Relaxed crystal structures

Zr4FeNi (I422), relaxed in PBE:
{"group": "I422", "cell": {"a": 6.357, "c": 5.522}, "sites": [["Zr", "8j", 0.1718, 0.6718, 0.25], ["Fe", "2a", 0, 0, 0], ["Ni", "2b", 0, 0, 0.5]]}
